Relaxed structures: R-3 MnTiO3(10-14) on I4/mmm Ba2ZrS4(001)

2 cells of MnTiO3(10-14) on 3 of Ba2ZrS4(001), with [1-210] along [010]; the film is strained by −1.6% and −3.0% in the plane and +1.8% along its normal. The learned potential PET-MAD placed the film on the substrate, for up to three pairs of terminations. DFT then relaxed up to 6 Å on each side of the interface, with the rest of the substrate held and the rest of the film rigid, and the same atoms of each slab alone.

The interface (18 Ba, 28 Mn, 84 O, 36 S, 28 Ti and 9 Zr atoms), relaxed in r2SCAN+rVV10:
203
Lattice="4.9585 0 0 0 14.8754 0 0 0 56" pbc="T T F"
S 4.952 4.953 7.252
S 4.952 9.911 7.252
S 4.952 14.87 7.252
Ba 2.486 2.478 7.687
Ba 2.486 7.436 7.687
Ba 2.486 12.395 7.687
S 0.006 2.477 9.826
Zr 0.003 4.956 9.79
S 2.48 4.956 9.825
S 0.006 7.435 9.826
Zr 0.003 9.915 9.79
S 2.48 9.915 9.825
S 0.006 12.393 9.826
Zr 0.003 14.873 9.79
S 2.48 14.873 9.825
Ba 2.479 2.479 12.062
Ba 2.479 7.438 12.062
Ba 2.479 12.396 12.062
S 0 0 12.404
S 0 4.958 12.404
S 0 9.917 12.404
S 2.479 2.479 15.128
S 2.479 7.438 15.128
S 2.479 12.396 15.128
Ba 0 0 15.471
Ba 0 4.958 15.471
Ba 0 9.917 15.471
S 2.479 0 17.707
S 0 2.479 17.707
Zr 2.479 2.479 17.707
S 2.479 4.958 17.707
S 0 7.438 17.707
Zr 2.479 7.438 17.707
S 2.479 9.917 17.707
S 0 12.396 17.707
Zr 2.479 12.396 17.707
Ba 0 0 19.943
Ba 0 4.958 19.943
Ba 0 9.917 19.943
S 2.479 2.479 20.286
S 2.479 7.438 20.286
S 2.479 12.396 20.286
S 0 0 23.01
S 0 4.958 23.01
S 0 9.917 23.01
Ba 2.479 2.479 23.353
Ba 2.479 7.438 23.353
Ba 2.479 12.396 23.353
S 4.946 2.483 25.334
Zr 4.957 4.917 25.533
S 2.475 4.974 25.497
S 4.931 7.415 25.538
Zr 0.015 9.872 25.544
S 2.501 9.851 25.518
Zr 4.946 0.043 25.701
S 2.466 14.772 25.687
S 4.936 12.363 25.782
Ba 2.517 2.665 27.703
Ba 2.424 7.31 27.679
Ba 2.44 12.045 27.783
S 4.947 0.675 28.145
S 0.04 4.803 28.061
S 0.227 9.66 28.253
O 2.605 5.909 29.737
O 2.711 13.326 29.889
O 3.417 3.165 30.286
O 0.025 6.919 30.443
O 3.44 10.751 30.428
Ti 4.058 4.942 30.527
Mn 4.194 1.207 30.599
Mn 4.214 8.789 30.625
O 0.008 14.203 30.676
Ti 4.076 12.418 30.935
Ti 1.612 6.428 31.177
Mn 1.703 10.188 31.22
Mn 1.734 2.836 31.338
Ti 1.662 13.885 31.277
O 0.769 4.589 31.38
O 2.353 0.768 31.525
O 2.362 8.195 31.462
O 0.859 11.985 31.522
O 3.209 5.426 32.171
O 3.199 12.913 32.427
O 0.15 1.898 32.454
O 0.157 9.324 32.467
O 1.035 6.65 33.179
O 2.53 2.832 33.278
O 2.545 10.225 33.262
O 1.048 14.106 33.253
Ti 1.708 0.943 33.51
Ti 1.714 8.363 33.481
Mn 1.721 4.679 33.593
Mn 1.694 12.043 33.644
Mn 4.145 6.131 33.894
Ti 4.21 2.43 34.006
Ti 4.204 9.835 34.02
Mn 4.197 13.63 34.07
O 3.345 0.584 34.296
O 3.35 7.979 34.273
O 4.851 4.145 34.375
O 4.839 11.562 34.404
O 0.754 1.5 35.019
O 0.771 8.913 35.007
O 2.646 5.304 35.341
O 2.645 12.743 35.356
O 3.507 2.593 36.016
O 3.507 10.031 36.016
O 0.056 6.259 36.104
O 0.056 13.697 36.104
Mn 4.172 0.641 36.398
Ti 4.163 4.319 36.358
Mn 4.172 8.079 36.398
Ti 4.163 11.757 36.358
Mn 1.685 2.108 36.814
Mn 1.685 9.546 36.814
Ti 1.696 5.865 36.852
Ti 1.696 13.303 36.852
O 0.844 3.929 37.108
O 0.844 11.366 37.108
O 2.35 0.156 37.198
O 2.35 7.594 37.198
O 3.215 4.878 37.871
O 3.215 12.316 37.871
O 0.163 1.278 38.152
O 0.163 8.716 38.152
O 1.028 5.999 38.828
O 1.028 13.437 38.828
O 2.535 2.228 38.916
O 2.535 9.665 38.916
Ti 1.684 0.288 39.17
Mn 1.693 4.047 39.209
Ti 1.684 7.726 39.17
Mn 1.693 11.485 39.209
Mn 4.164 5.514 39.626
Mn 4.164 12.952 39.626
Ti 4.175 1.833 39.663
Ti 4.175 9.271 39.663
O 3.324 7.335 39.92
O 3.324 14.773 39.92
O 4.83 3.562 40.01
O 4.83 11 40.01
O 0.736 0.847 40.683
O 0.736 8.284 40.683
O 2.643 4.684 40.963
O 2.643 12.122 40.963
O 3.507 1.968 41.64
O 3.507 9.405 41.64
O 0.056 5.634 41.727
O 0.056 13.072 41.727
Mn 4.172 0.015 42.021
Ti 4.163 3.694 41.982
Mn 4.172 7.453 42.021
Ti 4.163 11.132 41.982
Mn 1.685 1.483 42.438
Mn 1.685 8.92 42.438
Ti 1.696 5.239 42.475
Ti 1.696 12.677 42.475
O 0.844 3.303 42.732
O 0.844 10.741 42.732
O 2.35 6.969 42.821
O 2.35 14.406 42.821
O 3.215 4.253 43.495
O 3.215 11.69 43.495
O 0.164 0.665 43.694
O 0.164 8.103 43.694
O 1.001 5.414 44.413
O 1.001 12.852 44.413
O 2.509 1.594 44.473
O 2.509 9.032 44.473
Mn 1.693 3.424 44.725
Ti 1.675 7.123 44.738
Mn 1.693 10.862 44.725
Ti 1.675 14.561 44.738
Ti 4.181 1.261 45.2
Mn 4.172 4.885 45.191
Ti 4.181 8.699 45.2
Mn 4.172 12.323 45.191
O 3.34 6.741 45.436
O 3.34 14.179 45.436
O 4.862 2.933 45.511
O 4.862 10.37 45.511
O 0.71 0.249 46.242
O 0.71 7.686 46.242
O 2.648 4.115 46.389
O 2.648 11.553 46.389
O 3.569 1.36 47.216
O 3.569 8.798 47.216
O 0.036 5.012 47.264
Mn 4.05 6.764 47.319
O 0.036 12.45 47.264
Mn 4.05 14.201 47.319
Ti 4.22 3.163 47.584
Ti 4.22 10.601 47.584
Mn 1.743 0.979 47.789
Mn 1.743 8.417 47.789
Ti 1.823 4.66 47.92
Ti 1.823 12.098 47.92
O 0.88 2.72 48.248
O 2.274 6.433 48.226
O 0.88 10.157 48.248
O 2.274 13.871 48.226
O 3.162 3.769 48.9
O 3.162 11.207 48.9

The strained slab of R-3 MnTiO3(10-14) alone (28 Mn, 84 O and 28 Ti atoms), relaxed in r2SCAN+rVV10:
140
Lattice="4.9585 0 0 0 14.8754 0 0 0 32" pbc="T T F"
O 2.697 5.855 6.364
O 2.697 13.293 6.364
O 3.607 3.177 7.012
O 0.027 6.886 7.034
O 3.607 10.615 7.012
O 0.027 14.324 7.034
Ti 4.045 4.97 7.316
Ti 4.045 12.408 7.316
Mn 4.191 1.248 7.386
Mn 4.191 8.686 7.386
Ti 1.652 6.431 7.709
Ti 1.652 13.868 7.708
Mn 1.799 2.827 7.881
Mn 1.799 10.264 7.881
O 0.857 4.604 7.993
O 0.857 12.041 7.993
O 2.346 0.767 8.105
O 2.346 8.205 8.105
O 3.233 5.466 8.866
O 3.233 12.904 8.866
O 0.188 1.911 9.101
O 0.188 9.348 9.101
O 1.034 6.66 9.774
O 1.034 14.098 9.774
O 2.55 2.826 9.871
O 2.55 10.264 9.871
Ti 1.703 0.92 10.091
Ti 1.703 8.358 10.091
Mn 1.71 4.67 10.185
Mn 1.71 12.107 10.185
Ti 4.208 2.434 10.632
Mn 4.181 6.176 10.582
Ti 4.208 9.872 10.632
Mn 4.181 13.614 10.582
O 3.35 0.573 10.88
O 3.35 8.011 10.88
O 4.858 4.154 10.982
O 4.858 11.592 10.982
O 0.77 1.49 11.621
O 0.77 8.928 11.621
O 2.653 5.322 11.927
O 2.653 12.76 11.927
O 3.518 2.617 12.597
O 3.518 10.054 12.597
O 0.067 6.283 12.685
O 0.067 13.721 12.685
Ti 4.175 4.343 12.939
Ti 4.175 11.781 12.939
Mn 4.184 0.664 12.979
Mn 4.184 8.102 12.979
Mn 1.696 2.132 13.395
Ti 1.707 5.888 13.432
Mn 1.696 9.569 13.395
Ti 1.707 13.326 13.432
O 0.856 3.952 13.689
O 0.856 11.39 13.689
O 2.362 0.18 13.779
O 2.362 7.618 13.779
O 3.227 4.902 14.452
O 3.227 12.339 14.452
O 0.175 1.302 14.733
O 0.175 8.74 14.733
O 1.039 6.023 15.409
O 1.039 13.461 15.409
O 2.546 2.251 15.496
O 2.546 9.689 15.496
Ti 1.696 0.311 15.751
Mn 1.705 4.071 15.79
Ti 1.696 7.749 15.751
Mn 1.705 11.508 15.79
Ti 4.186 1.857 16.244
Mn 4.176 5.538 16.207
Ti 4.186 9.295 16.244
Mn 4.176 12.976 16.207
O 3.335 7.358 16.501
O 3.335 14.796 16.501
O 4.841 3.586 16.59
O 4.841 11.024 16.59
O 0.748 0.87 17.264
O 0.748 8.308 17.264
O 2.654 4.708 17.544
O 2.654 12.146 17.544
O 3.518 1.991 18.221
O 3.518 9.429 18.221
O 0.067 5.657 18.308
O 0.067 13.095 18.308
Mn 4.184 0.039 18.602
Ti 4.175 3.718 18.562
Mn 4.184 7.477 18.602
Ti 4.175 11.155 18.562
Mn 1.696 1.506 19.018
Mn 1.696 8.944 19.018
Ti 1.707 5.263 19.056
Ti 1.707 12.701 19.056
O 0.856 3.327 19.312
O 0.856 10.764 19.312
O 2.362 6.992 19.402
O 2.362 14.43 19.402
O 3.227 4.276 20.076
O 3.227 11.714 20.076
O 0.176 0.689 20.275
O 0.176 8.127 20.275
O 1.012 5.438 20.994
O 1.012 12.876 20.994
O 2.52 1.618 21.054
O 2.52 9.056 21.054
Mn 1.705 3.448 21.306
Ti 1.687 7.146 21.318
Mn 1.705 10.886 21.306
Ti 1.687 14.584 21.318
Ti 4.193 1.285 21.78
Mn 4.183 4.908 21.772
Ti 4.193 8.722 21.78
Mn 4.183 12.346 21.772
O 3.352 6.764 22.017
O 3.352 14.202 22.017
O 4.873 2.956 22.092
O 4.873 10.394 22.092
O 0.722 0.272 22.823
O 0.722 7.71 22.823
O 2.659 4.139 22.97
O 2.659 11.576 22.97
O 3.58 1.384 23.797
O 0.048 5.036 23.845
O 3.58 8.822 23.797
O 0.048 12.474 23.845
Mn 4.061 6.787 23.9
Mn 4.061 14.225 23.9
Ti 4.232 3.187 24.165
Ti 4.232 10.624 24.165
Mn 1.755 1.003 24.37
Mn 1.755 8.441 24.37
Ti 1.834 4.683 24.501
Ti 1.834 12.121 24.501
O 0.892 2.743 24.829
O 2.285 6.456 24.807
O 0.892 10.181 24.829
O 2.285 13.894 24.807
O 3.173 3.793 25.481
O 3.173 11.231 25.481
